Relaxed point defects in ScTaO4 (P2/c)

Each is one defect in a periodic cell, named by the atoms that it adds and removes. Nearby atoms may have rearranged, and its site needn't be the most stable one. Unless it was free, the lattice is the bulk crystal's, which may come from another functional.

Zr in place of one Sc atom (O64Sc15Ta16Zr, charge -1), loosely relaxed in r2SCAN:
96
Lattice="9.6128 -5.6896 0.0155 -9.6128 -5.6896 -0.0155 0.269 -5.6896 -10.2178" pbc="T T T"
O -5.595 -11.974 -9.899
O -0.753 -11.985 -9.861
O 4.059 -11.981 -9.874
O -0.788 -6.289 -9.91
O -1.024 -14.875 -9.722
O -5.79 -9.166 -9.716
O -1.001 -9.177 -9.741
O 3.796 -9.174 -9.741
Ta 5.075 -10.337 -8.954
Sc -2.175 -7.505 -8.96
Ta 0.225 -16.091 -8.926
Sc -2.151 -13.218 -8.949
Ta -4.541 -10.393 -8.936
Ta 0.232 -10.351 -8.943
Sc 2.639 -7.524 -8.93
Zr 2.732 -13.199 -8.803
O 1.465 -14.84 -8.215
O -3.329 -9.174 -8.153
O 1.487 -9.18 -8.136
O 6.296 -9.149 -8.136
O -3.532 -11.973 -7.997
O 6.112 -11.924 -8.016
O 1.265 -6.296 -7.96
O 1.295 -11.968 -7.946
O -5.673 -10.808 -7.363
O 3.945 -10.745 -7.367
O -0.852 -10.775 -7.337
O -0.866 -5.1 -7.313
O -1.081 -13.566 -7.176
O -1.07 -7.886 -7.194
O 3.734 -7.885 -7.172
O -5.906 -8.001 -6.996
Ta 0.134 -12.378 -6.354
Sc -7.08 -9.581 -6.419
Sc 7.372 -9.551 -6.367
Sc -2.239 -9.51 -6.383
Sc 2.577 -9.54 -6.377
Ta -4.641 -6.66 -6.433
Ta 0.16 -6.708 -6.361
Ta 4.972 -6.694 -6.371
O 1.369 -13.584 -5.585
O -3.361 -7.875 -5.636
O 1.42 -7.885 -5.572
O 6.222 -7.877 -5.583
O -3.626 -10.76 -5.46
O 1.184 -10.767 -5.425
O 5.991 -10.764 -5.421
O 1.17 -5.111 -5.412
O -0.936 -11.971 -4.761
O -5.769 -6.257 -4.802
O -0.937 -6.303 -4.769
O 3.889 -6.299 -4.772
O -5.991 -9.22 -4.605
O -1.142 -9.185 -4.62
O 3.652 -9.172 -4.611
O -1.159 -3.505 -4.627
Sc -7.103 -7.535 -3.876
Sc -2.33 -7.519 -3.858
Ta -4.703 -10.359 -3.841
Ta 0.11 -10.354 -3.818
Ta 4.892 -10.376 -3.83
Sc 2.516 -7.521 -3.811
Sc 7.303 -7.545 -3.816
Ta 0.09 -4.684 -3.811
O -3.458 -9.17 -3.045
O 1.349 -9.171 -3.01
O 6.147 -9.193 -3.03
O 1.325 -3.488 -3.021
O 1.132 -11.974 -2.892
O -3.698 -6.29 -2.895
O 1.141 -6.287 -2.875
O 5.954 -6.28 -2.903
O -0.974 -10.758 -2.215
O -5.796 -5.069 -2.215
O -0.995 -5.091 -2.199
O 3.812 -5.078 -2.222
O -6.024 -7.87 -2.088
O -1.199 -7.867 -2.077
O -1.2 -2.182 -2.08
O 3.607 -7.872 -2.046
Sc -2.35 -9.512 -1.284
Ta -4.783 -6.693 -1.29
Ta 0.049 -6.692 -1.273
Ta 4.866 -6.669 -1.295
Sc -2.372 -3.833 -1.284
Sc 2.437 -3.839 -1.283
Ta 0.049 -1.002 -1.286
Sc 2.438 -9.516 -1.246
O -3.523 -7.86 -0.49
O 6.115 -7.876 -0.495
O 1.287 -2.181 -0.472
O 1.339 -7.822 -0.44
O 5.873 -5.047 -0.35
O 1.078 -10.775 -0.318
O -3.739 -5.085 -0.333
O 1.065 -5.071 -0.324

Zr in place of one Sc atom (O160Sc39Ta40Zr, atomic moments summing to 0.8 μB), loosely relaxed in r2SCAN:
240
Lattice="-14.5538 0 5.0856 -9.4784 11.3793 -5.1245 -9.4784 -11.3793 -5.1245" pbc="T T T"
Sc -16.588 -1.831 -8.965
Ta -19.003 0.995 -8.964
O -17.749 2.207 -8.201
O -22.774 -0.604 -8.029
O -17.969 -0.601 -8.008
O -15.272 -5.089 -7.362
O -24.888 0.599 -7.378
O -20.088 0.597 -7.356
O -15.277 0.587 -7.369
O -20.312 -2.196 -7.215
O -15.496 -2.195 -7.208
O -15.516 3.438 -7.125
Ta -14.248 -6.703 -6.414
Sc -21.466 -3.856 -6.429
Sc -16.651 -3.854 -6.415
Ta -23.865 -1.014 -6.426
Ta -19.066 -1.021 -6.406
Ta -14.252 -1.013 -6.407
Sc -21.468 1.833 -6.416
Sc -16.667 1.806 -6.409
Sc -11.844 1.84 -6.403
Ta -19.088 4.676 -6.383
Ta -14.233 4.699 -6.416
Sc -11.841 7.529 -6.401
O -13 -7.882 -5.615
O -27.422 -2.192 -5.634
O -22.621 -2.196 -5.627
O -17.811 -2.199 -5.617
O -13.002 -2.192 -5.612
O -22.618 3.497 -5.625
O -17.832 3.489 -5.619
O -12.986 3.496 -5.63
O -18.035 -5.086 -5.478
O -13.222 -5.089 -5.462
O -27.647 0.6 -5.482
O -22.843 0.597 -5.473
O -18.046 0.586 -5.456
O -13.232 0.604 -5.463
O -18.046 6.292 -5.464
O -13.231 6.295 -5.464
O -20.145 -6.291 -4.816
O -15.337 -6.291 -4.809
O -10.522 -6.294 -4.778
O -29.763 -0.596 -4.835
O -24.957 -0.604 -4.822
O -20.157 -0.607 -4.805
O -15.343 -0.603 -4.807
O -10.536 -0.602 -4.797
O -20.162 5.086 -4.798
O -15.368 5.105 -4.817
O -10.538 5.091 -4.8
O -10.538 10.781 -4.8
O -25.177 -3.502 -4.662
O -20.374 -3.495 -4.669
O -15.563 -3.497 -4.653
O -29.98 2.203 -4.659
O -25.177 2.19 -4.669
O -20.38 2.189 -4.657
O -15.573 7.885 -4.653
O -10.764 -9.19 -4.641
O -10.76 -3.49 -4.65
O -15.582 2.179 -4.64
O -10.757 2.191 -4.644
O -10.757 7.884 -4.643
Ta -14.318 -10.37 -3.855
Sc -16.712 -7.534 -3.868
Sc -11.918 -7.532 -3.852
Ta -23.926 -4.683 -3.87
Ta -19.121 -4.67 -3.874
Ta -14.314 -4.677 -3.857
Sc -26.33 -1.839 -3.875
Sc -21.533 -1.841 -3.866
Sc -16.723 -1.834 -3.858
Sc -11.919 -1.827 -3.85
Ta -28.722 0.994 -3.873
Ta -23.936 1.008 -3.869
Ta -19.13 1.011 -3.855
Ta -14.319 1.016 -3.856
Sc -21.542 3.841 -3.858
Sc -26.338 3.854 -3.885
Sc -16.719 3.853 -3.868
Sc -11.921 3.854 -3.861
Ta -19.123 6.709 -3.854
Ta -14.33 6.696 -3.86
Sc -16.72 9.545 -3.861
Sc -11.919 9.54 -3.851
Zr -7.066 -7.492 -3.793
Ta -9.529 -4.665 -3.85
Ta -9.511 1.01 -3.847
Ta -9.51 6.702 -3.847
O -17.874 -9.189 -3.071
O -13.073 -9.189 -3.056
O -27.49 -3.497 -3.084
O -22.682 -3.503 -3.07
O -17.872 -3.494 -3.068
O -13.066 -3.496 -3.061
O -27.494 2.19 -3.08
O -22.687 2.185 -3.067
O -17.883 2.193 -3.061
O -13.072 2.195 -3.059
O -8.263 2.19 -3.052
O -22.682 7.883 -3.074
O -17.877 7.888 -3.059
O -13.078 7.879 -3.062
O -8.262 7.883 -3.051
O -8.267 -3.504 -3.048
O -27.706 5.102 -2.957
O -22.901 -6.292 -2.917
O -18.085 -6.288 -2.935
O -13.291 -6.29 -2.907
O -8.477 -6.295 -2.872
O -27.71 -0.599 -2.93
O -22.909 -0.606 -2.919
O -18.103 -0.603 -2.907
O -13.294 -0.599 -2.904
O -8.487 -0.606 -2.898
O -22.908 5.089 -2.92
O -18.104 5.088 -2.915
O -13.302 5.085 -2.909
O -8.489 5.087 -2.9
O -25.015 -5.093 -2.254
O -20.21 -5.087 -2.274
O -15.406 -5.084 -2.253
O -5.812 -5.094 -2.271
O -25.024 0.597 -2.265
O -20.219 0.598 -2.251
O -25.019 6.296 -2.266
O -20.213 6.296 -2.253
O -10.598 -5.091 -2.242
O -15.407 0.603 -2.248
O -10.602 0.601 -2.243
O -5.796 0.599 -2.236
O -15.41 6.292 -2.246
O -10.605 6.289 -2.247
O -25.239 -7.885 -2.109
O -20.434 -7.884 -2.097
O -15.627 -7.881 -2.104
O -10.834 -7.88 -2.086
O -25.246 -2.195 -2.114
O -20.44 -2.195 -2.105
O -15.631 -2.187 -2.099
O -10.826 -2.194 -2.095
O -6.018 -2.198 -2.083
O -25.243 3.498 -2.121
O -20.442 3.497 -2.103
O -15.635 3.499 -2.099
O -10.829 3.498 -2.096
O -6.019 3.497 -2.085
O -20.439 9.186 -2.109
O -15.635 9.186 -2.098
Sc -21.591 -9.551 -1.317
Sc -16.786 -9.54 -1.305
Ta -24.002 -6.696 -1.317
Ta -19.168 -6.695 -1.338
Ta -14.383 -6.7 -1.303
Sc -26.408 -3.851 -1.327
Sc -21.589 -3.858 -1.313
Sc -7.175 -3.859 -1.288
Sc -16.782 -3.845 -1.308
Sc -11.984 -3.85 -1.297
Ta -23.998 -1.015 -1.315
Ta -19.194 -1.015 -1.304
Ta -14.384 -1.008 -1.301
Ta -9.578 -1.015 -1.295
Ta -4.773 -1.014 -1.286
Sc -21.596 1.833 -1.307
Sc -16.79 1.837 -1.307
Sc -11.981 1.84 -1.3
Sc -7.176 1.833 -1.293
Sc -2.368 1.832 -1.278
Ta -24.001 4.677 -1.317
Ta -19.191 4.675 -1.31
Ta -14.387 4.676 -1.301
Ta -9.58 4.675 -1.297
Sc -21.599 7.527 -1.311
Sc -16.786 7.525 -1.301
Ta -19.191 10.363 -1.311
O -22.718 -7.858 -0.503
O -17.929 -7.886 -0.528
O -22.752 -2.197 -0.518
O -17.943 -2.192 -0.505
O -13.135 -2.189 -0.505
O -8.331 -2.194 -0.496
O -3.523 -2.192 -0.488
O -22.752 3.497 -0.519
O -17.943 3.498 -0.509
O -13.136 3.499 -0.5
O -8.33 3.496 -0.501
O -22.747 9.192 -0.518
O -22.97 -10.775 -0.359
O -18.169 -5.08 -0.372
O -13.359 -5.085 -0.351
O -22.975 0.597 -0.365
O -18.167 0.6 -0.356
O -22.975 6.292 -0.366
O -18.167 6.29 -0.359
O -22.969 -5.09 -0.348
O -13.358 0.606 -0.349
O -8.556 0.599 -0.345
O -3.748 0.599 -0.334
O -13.363 6.29 -0.35
O -20.276 -6.297 0.284
O -15.476 -6.287 0.299
O -20.282 -0.604 0.301
O -15.471 -0.596 0.304
O -10.668 -0.603 0.31
O -5.863 -0.603 0.317
O -20.281 5.088 0.296
O -15.473 5.084 0.308
O -20.504 -3.5 0.444
O -20.507 7.885 0.449
O -15.699 -3.494 0.457
O -10.894 -3.498 0.463
O -20.506 2.191 0.451
O -15.698 2.193 0.455
O -10.894 2.191 0.464
O -6.085 2.188 0.464
Ta -19.231 -4.659 1.24
Sc -21.661 -1.842 1.242
Ta -19.257 1.012 1.247
Sc -21.663 3.853 1.24
Ta -19.26 6.702 1.242
Ta -14.452 -4.677 1.253
Sc -16.849 -1.825 1.252
Sc -12.049 -1.836 1.256
Ta -14.449 1.017 1.253
Ta -9.645 1.012 1.259
Sc -16.854 3.85 1.251
Sc -12.042 3.855 1.26
O -18.004 -3.479 2.048
O -18.008 2.191 2.045
O -13.205 2.198 2.06
O -18.233 -0.599 2.198
O -13.424 -0.597 2.203
O -8.623 -0.602 2.211
O -18.231 5.089 2.195
O -15.538 0.604 2.857
O -10.734 0.601 2.866
O -15.761 -2.188 3.012
Ta -14.514 -1.007 3.808
